Relaxed structures from a DFT study of an O vacancy near the interface of amorphous Al2O3 on amorphous InGa3Zn2O8

They can include metastable forms and reference structures, such as a clean host or a free molecule. Learned potentials proposed many of the starting structures, and made any amorphous part.

A periodic cell (Al52Ga30In10O157Zn20), relaxed in HSE06:
269
Lattice="11 0 0 0 11 0 0 0 25.3497" pbc="T T T"
Ga 8.372 3.964 0.222
O 7.878 9.361 0.178
O 0.304 9.889 0.25
In 2.525 3.883 0.411
Zn 7.512 0.28 0.665
Zn 3.604 0.696 0.67
O 5.606 7.195 0.678
Ga 5.545 5.229 0.939
Ga 9.596 9.072 0.893
Ga 3.468 7.333 0.973
O 3.69 5.46 1.122
O 8.962 5.546 1.056
O 5.839 3.195 1.214
In 0 6.183 1.234
O 1.539 7.712 1.181
O 8.932 2.925 1.629
O 0.382 0.972 1.667
O 3.013 2.309 1.675
Zn 10.899 2.854 1.704
O 3.306 10.137 1.751
Zn 1.459 9.696 1.875
O 9.007 10.489 2.121
O 6.373 0.412 2.223
O 9.893 7.791 2.297
O 0.731 4.481 2.363
Ga 6.183 2.155 2.66
Zn 8.285 6.432 2.658
O 5.998 5.541 2.763
O 3.962 7.837 2.751
Ga 10.318 0.376 3.047
O 7.27 8.063 3.051
Ga 5.65 7.319 3.295
Zn 8.794 3.599 3.421
Ga 2.947 2.036 3.465
Ga 3.891 9.925 3.459
In 7.359 10.07 3.514
O 0.382 9.824 3.6
O 4.755 2.565 3.867
Zn 4.744 4.598 3.871
O 0.904 6.731 3.941
O 10.017 1.892 4.005
Ga 10.66 8.08 3.955
O 2.878 0.373 4.144
Ga 1.28 4.798 4.104
O 7.293 2.422 4.157
O 8.653 5.324 4.247
Zn 2.744 7.206 4.221
O 5.467 9.851 4.394
O 1.943 3.039 4.557
O 3.143 5.344 4.678
O 3.03 8.934 5.014
O 8.645 10.758 5.048
Zn 1.619 10.328 5.113
O 5.371 7.274 5.164
Ga 8.669 1.645 5.38
Ga 5.715 2.551 5.554
O 5.884 4.394 5.577
O 9.918 7.973 5.622
O 0.55 4.685 5.845
Ga 4.71 8.88 5.939
In 7.613 5.471 6.038
Zn 4.659 5.939 6.336
O 6.915 1.443 6.497
Zn 10.16 3.417 6.464
In 2.433 3.762 6.519
Zn 10.774 6.354 6.533
O 4.187 2.471 6.699
In 9.146 9.607 6.74
O 0.594 10.258 6.718
O 4.643 10.463 6.984
O 9.273 5.245 7.258
O 7.124 9.194 7.284
Ga 6.394 10.866 7.415
O 1.317 7.048 7.496
O 0.905 2.57 7.567
O 6.291 6.108 7.587
Zn 1.336 0.689 7.741
O 3.631 5.072 7.716
O 4.214 8.054 7.711
Ga 0.876 8.742 7.837
O 8.841 0.243 8.204
Ga 4.407 1.871 8.406
O 10.11 8.755 8.443
In 7.904 2.158 8.579
Ga 3.859 9.775 8.608
Zn 2.881 6.705 8.699
O 3.063 0.699 8.77
Ga 5.356 4.81 8.836
In 6.139 7.829 8.812
O 6.027 1.068 8.852
O 7.049 3.998 8.949
O 2.073 9.412 8.998
Zn 8.733 5.128 9.157
Ga 0.338 2.756 9.346
O 9.576 3.199 9.545
O 4.434 3.263 9.612
O 5.394 9.612 9.706
O 0.229 0.871 9.763
O 1.589 3.972 9.919
O 4.841 6.277 9.901
O 7.812 7.164 9.883
Ga 9.501 7.882 9.928
Ga 9.547 10.987 9.917
O 10.15 6.208 10.225
Zn 1.946 0.027 10.329
O 8.147 1.032 10.648
Zn 6.186 0.174 10.653
O 2.235 6.88 10.723
Ga 3.082 3.326 10.842
O 9.736 9.447 10.996
In 0.738 5.418 11.224
O 2.96 9.829 11.402
O 2.417 1.728 11.507
In 9.112 2.624 11.72
Zn 7.712 6.294 11.726
Ga 4.305 6.394 11.696
O 3.567 4.647 12.041
Ga 2.192 8.312 11.952
O 5.273 1.032 12.131
O 10.94 3.555 12.071
O 8.14 4.469 12.153
O 5.976 6.972 12.333
Zn 3.636 0.17 12.601
O 10.265 1.058 12.811
Ga 1.044 1.52 12.793
O 8.431 7.831 12.931
Ga 9.807 9.067 12.862
O 3.459 7.47 13.033
O 0.586 8.301 12.983
O 0.666 5.639 13.309
O 1.925 0.054 13.55
Ga 6.178 1.864 13.452
Ga 6.673 8.239 13.522
O 8.021 2.114 13.64
O 5.987 3.669 13.728
Al 0.136 4.057 13.845
Zn 4.122 4.163 13.782
O 6.55 10.034 13.793
Al 7.811 4.101 13.853
O 1.359 2.788 14.029
Al 0.71 7.059 14.288
O 9.7 10.011 14.434
Ga 9.439 0.938 14.58
O 9.521 4.038 14.596
O 7.487 5.617 14.804
Al 3.737 7.506 14.859
O 4.198 5.71 15.047
O 5.773 7.611 15.099
O 3.388 9.314 15.116
O 5.523 1.356 15.154
Al 2.022 10.479 15.182
O 2.085 6.816 15.303
O 10.325 7.286 15.315
Al 6.482 10.835 15.333
O 3.309 3.434 15.518
Al 5.874 5.795 15.649
Al 8.77 6.497 15.74
Al 1.5 2.519 15.81
O 8.078 0.37 15.915
O 10.556 1.914 15.861
O 0.835 4.295 15.863
Al 2.536 5.132 15.867
Al 9.967 8.997 15.941
O 2.323 0.968 16.061
O 8.293 8.221 16.109
O 0.687 9.66 16.052
Al 4.813 2.707 16.185
Al 9.853 3.571 16.378
O 5.847 4.133 16.506
O 5.766 9.795 16.534
Al 6.626 8.216 16.753
Al 4.1 9.36 16.76
O 9.038 5.188 16.933
O 8.156 2.876 16.957
O 4.085 7.643 17.009
O 6.738 6.38 17.184
Al 7.377 4.422 17.369
Al 8.043 1.214 17.479
O 2.639 5.3 17.61
O 2.935 10.205 17.644
O 4.384 1.955 17.679
O 1.622 2.583 17.77
Al 1.188 9.628 17.785
Al 2.759 1.038 17.921
Al 2.923 6.971 18.148
O 10.275 9.127 18.125
O 10.406 3.485 18.192
O 1.475 7.963 18.241
O 6.622 0.617 18.335
Al 1.271 4.343 18.355
O 9.457 0.837 18.473
Al 0.014 1.823 18.536
O 6.925 8.534 18.48
O 0.98 0.23 18.582
O 0.206 5.741 18.595
Al 7.336 6.835 18.942
Al 9.552 5.069 18.957
Al 10.833 7.445 18.966
O 7.599 4.785 19.087
O 9.081 6.87 19.086
Al 5.225 1.552 19.219
Al 9.562 10.276 19.342
Al 6.467 10.057 19.411
O 4.794 9.362 19.618
O 3.479 0.937 19.674
O 3.554 6.794 19.767
O 6.057 2.906 20.137
O 1.977 4.258 20.073
O 6.049 6.436 20.097
O 0.573 1.918 20.246
O 8.07 10.109 20.214
Al 1.088 0.169 20.471
Al 6.235 4.694 20.529
O 5.803 0.46 20.623
Al 4.997 7.841 20.61
O 2.186 9.746 20.581
O 9.88 4.704 20.676
O 0.274 7.499 20.682
Al 3.864 10.464 20.669
Al 3.041 5.499 20.825
O 10.541 10.348 20.771
Al 1.406 3.043 21.25
O 4.462 4.594 21.395
Al 6.672 1.808 21.484
Al 0.141 5.827 21.535
Al 1.817 8.157 21.524
O 6.351 8.633 21.536
O 1.899 6.263 21.921
O 3.688 8.219 21.86
Al 7.717 9.589 21.874
O 8.347 2.355 21.964
O 7.277 4.878 22.027
Al 8.963 4.218 22.143
O 1.112 0.416 22.264
O 2.783 2.46 22.255
O 0.515 3.998 22.396
O 4.012 10.938 22.472
Al 10.728 10.185 22.582
Al 4.235 3.385 22.67
O 9.199 9.061 22.701
O 7.209 0.116 22.827
O 5.716 2.437 22.848
O 9.875 6.03 22.767
Al 2.585 0.831 23.028
O 0.919 8.838 23.024
Al 6.654 5.776 23.427
O 5.091 6.415 23.391
Al 8.55 1.384 23.458
Al 9.338 7.478 23.534
Al 4.296 7.93 23.461
Al 5.479 10.826 23.501
O 10.047 0.486 23.854
O 9.328 3.76 23.935
O 7.66 7.122 24.001
Al 0.093 3.98 24.069
O 5.477 9.157 24.102
O 4.129 3.475 24.431
O 2.976 8.033 24.625
O 2.18 0.57 24.679
Al 5.792 2.586 24.78
O 6.696 4.596 24.813
Al 1.144 8.394 24.768
O 5.207 0.849 24.912
O 7.6 1.903 24.86
O 0.988 5.16 25.008
O 10.363 7.708 24.965
Al 6.657 8.198 25.028
O 0.574 2.612 25.071
Al 0.467 0.761 25.19

A periodic cell (Al52Ga30In10O157Zn20, charge +1, net moment 1 μB), relaxed in HSE06:
269
Lattice="11 0 0 0 11 0 0 0 25.3497" pbc="T T T"
Ga 8.364 3.886 0.2
O 7.861 9.391 0.233
O 0.358 9.928 0.319
In 2.537 3.845 0.416
Zn 7.212 0.257 0.459
Zn 3.651 0.632 0.668
O 5.568 7.189 0.655
Ga 5.535 5.216 0.892
Ga 9.621 9.13 0.901
O 9.004 5.492 0.995
Ga 3.499 7.316 0.98
O 3.687 5.432 1.127
O 5.83 3.173 1.175
In 0.023 6.188 1.167
O 1.568 7.694 1.17
O 3.076 2.265 1.684
O 8.917 2.937 1.718
Zn 10.861 2.932 1.695
O 0.386 1.067 1.767
O 3.37 10.091 1.787
Zn 1.538 9.587 1.913
O 6.301 0.374 2.153
O 9.104 10.472 2.217
O 9.935 7.79 2.27
O 0.768 4.513 2.354
Zn 8.347 6.486 2.537
Ga 6.038 2.096 2.607
O 6.014 5.483 2.707
O 3.977 7.769 2.807
O 7.24 8.02 2.862
Ga 10.442 0.31 3.123
Zn 8.446 3.843 3.304
Ga 5.679 7.249 3.285
In 7.36 9.993 3.324
Ga 2.958 1.982 3.472
Ga 3.953 9.882 3.51
O 0.483 9.77 3.628
Zn 4.714 4.607 3.811
O 4.735 2.583 3.896
O 0.988 6.795 3.949
Ga 10.67 8.06 3.95
O 7.255 2.384 4.031
Ga 1.307 4.913 4.07
O 2.912 0.329 4.172
O 8.595 5.454 4.2
O 10.051 1.634 4.437
Zn 2.8 7.248 4.362
O 5.565 9.822 4.354
O 1.877 2.978 4.541
O 3.137 5.315 4.707
O 3.246 8.925 5.137
O 8.364 10.581 5.081
Ga 8.355 1.39 5.192
O 5.632 7.231 5.202
Zn 1.738 10.211 5.18
O 5.877 4.549 5.461
Zn 0.146 2.703 5.576
Ga 5.813 2.737 5.595
O 9.848 7.891 5.555
O 0.535 4.632 5.767
In 7.499 5.813 5.96
Ga 5.089 8.941 6.003
Zn 4.647 6.014 6.399
In 2.531 3.859 6.519
O 7.353 2.115 6.563
Zn 10.675 6.207 6.576
O 0.525 10.186 6.635
O 4.287 2.553 6.677
In 8.983 9.389 6.702
O 4.892 10.529 7.045
O 6.963 8.883 7.186
O 9.012 5.639 7.3
O 1.014 2.43 7.384
O 1.244 7.001 7.437
Zn 1.351 0.517 7.749
O 6.165 5.993 7.697
O 3.563 5.153 7.751
O 4.228 8.078 7.764
Ga 0.791 8.689 7.778
Ga 6.516 10.53 8.033
O 8.442 10.986 8.219
Ga 4.415 1.845 8.35
O 10.05 8.78 8.452
Ga 3.839 9.799 8.51
O 3.107 0.65 8.738
In 7.819 2.296 8.655
Zn 2.752 6.713 8.745
O 6.046 1.185 8.883
In 6.041 7.69 8.927
O 2.022 9.454 8.865
Ga 5.295 4.787 8.955
Ga 0.291 2.728 9.119
Zn 8.616 5.202 9.13
O 6.988 4.071 9.3
O 9.568 3.205 9.422
O 0.148 0.81 9.554
O 4.322 3.244 9.562
O 5.585 9.738 9.584
O 1.499 3.925 9.829
Ga 9.478 10.926 9.844
Ga 9.459 7.885 9.945
O 4.734 6.272 10.001
O 7.744 7.25 9.98
Zn 1.899 0.008 10.295
O 10.022 6.187 10.261
O 8.172 1.061 10.626
O 1.996 6.903 10.632
Zn 6.234 0.323 10.746
Ga 2.978 3.304 10.803
O 9.727 9.454 10.999
In 0.635 5.371 11.191
O 2.957 9.775 11.315
O 2.337 1.68 11.44
In 9.128 2.627 11.725
Ga 4.383 6.313 11.82
Zn 7.787 6.278 11.769
Ga 2.154 8.263 11.894
O 3.525 4.595 12.034
O 10.951 3.53 12.085
O 5.224 1.05 12.177
O 8.176 4.454 12.192
O 6.027 6.922 12.399
Zn 3.606 0.107 12.562
O 10.25 1.047 12.817
Ga 1.026 1.511 12.793
Ga 9.822 9.085 12.87
O 3.441 7.443 12.988
O 8.462 7.832 12.964
O 0.592 8.316 12.991
O 0.63 5.64 13.29
O 1.917 0.03 13.521
Ga 6.16 1.876 13.491
O 8.006 2.103 13.649
Ga 6.713 8.233 13.557
O 5.973 3.681 13.735
Zn 4.079 4.1 13.785
O 6.554 10.033 13.794
Al 0.149 4.056 13.87
Al 7.816 4.085 13.876
O 1.376 2.773 14.023
Al 0.697 7.053 14.276
O 9.702 10.015 14.45
Ga 9.433 0.935 14.594
O 9.525 4.017 14.613
O 7.493 5.605 14.823
Al 3.729 7.496 14.84
O 4.195 5.699 15.016
O 5.77 7.605 15.105
O 3.388 9.306 15.091
O 5.522 1.355 15.182
Al 2.016 10.468 15.163
O 2.083 6.809 15.279
O 10.33 7.283 15.329
Al 6.486 10.831 15.34
O 3.308 3.426 15.531
Al 5.868 5.787 15.643
Al 1.506 2.51 15.81
O 0.843 4.294 15.837
Al 8.775 6.495 15.75
O 8.076 0.372 15.927
O 10.561 1.909 15.874
Al 2.537 5.135 15.86
Al 9.97 8.992 15.95
O 2.324 0.953 16.05
O 8.29 8.218 16.111
O 0.694 9.651 16.052
Al 4.812 2.708 16.206
Al 9.846 3.564 16.388
O 5.84 4.136 16.516
O 5.764 9.79 16.534
Al 4.096 9.354 16.737
Al 6.621 8.21 16.758
O 9.043 5.189 16.948
O 8.151 2.88 16.969
O 4.077 7.638 16.996
O 6.732 6.377 17.193
Al 7.372 4.433 17.375
Al 8.039 1.217 17.488
O 2.637 5.303 17.603
O 2.946 10.198 17.644
O 4.379 1.955 17.696
O 1.626 2.581 17.762
Al 1.196 9.626 17.781
Al 2.761 1.029 17.918
Al 2.928 6.972 18.149
O 10.281 9.129 18.127
O 10.416 3.49 18.194
O 6.618 0.621 18.346
O 1.481 7.965 18.253
Al 1.276 4.343 18.355
O 9.457 0.839 18.478
Al 0.018 1.821 18.525
O 6.923 8.537 18.484
O 0.986 0.228 18.581
O 0.217 5.745 18.607
Al 7.342 6.842 18.944
Al 9.558 5.078 18.951
Al 10.838 7.451 18.972
O 7.599 4.795 19.096
O 9.087 6.878 19.087
Al 5.223 1.554 19.232
Al 9.567 10.278 19.344
Al 6.471 10.065 19.407
O 4.806 9.368 19.638
O 3.479 0.931 19.684
O 3.57 6.8 19.766
O 6.061 2.916 20.137
O 1.992 4.258 20.068
O 6.071 6.457 20.123
O 0.577 1.92 20.238
O 8.073 10.1 20.214
Al 1.087 0.175 20.47
Al 6.248 4.707 20.526
O 5.821 0.47 20.644
Al 5.008 7.85 20.626
O 2.176 9.745 20.587
O 9.885 4.724 20.679
O 0.265 7.51 20.697
Al 3.849 10.456 20.669
Al 3.048 5.506 20.817
O 10.537 10.361 20.781
Al 1.415 3.044 21.236
O 4.471 4.606 21.391
Al 6.693 1.825 21.472
Al 0.144 5.836 21.537
Al 1.818 8.16 21.527
O 6.343 8.66 21.589
O 8.367 2.361 21.946
O 1.903 6.266 21.916
O 3.689 8.226 21.869
Al 7.736 9.6 21.878
O 7.295 4.881 22.03
Al 8.976 4.209 22.131
O 2.788 2.462 22.249
O 1.112 0.43 22.27
O 0.521 3.987 22.387
O 4.001 10.94 22.472
Al 4.237 3.389 22.648
Al 10.737 10.201 22.59
O 9.211 9.069 22.716
O 7.246 0.127 22.849
O 5.722 2.442 22.836
O 9.899 6.021 22.804
Al 2.582 0.843 23.032
O 0.933 8.86 23.037
Al 6.675 5.791 23.419
O 5.109 6.423 23.39
Al 5.497 10.808 23.43
Al 8.603 1.435 23.462
Al 9.355 7.486 23.542
Al 4.311 7.937 23.465
O 10.072 0.499 23.893
O 9.35 3.703 23.921
O 7.678 7.133 24.03
Al 0.11 3.979 24.057
O 5.489 9.17 24.118
O 4.129 3.459 24.416
O 2.998 8.051 24.637
O 2.204 0.606 24.701
Al 5.795 2.613 24.735
O 7.618 1.972 24.849
O 6.699 4.594 24.797
Al 1.177 8.424 24.77
O 5.286 0.818 24.892
O 1.023 5.15 24.984
O 10.379 7.763 24.971
Al 6.658 8.201 25.043
O 0.575 2.627 25.113
Al 0.492 0.779 25.25
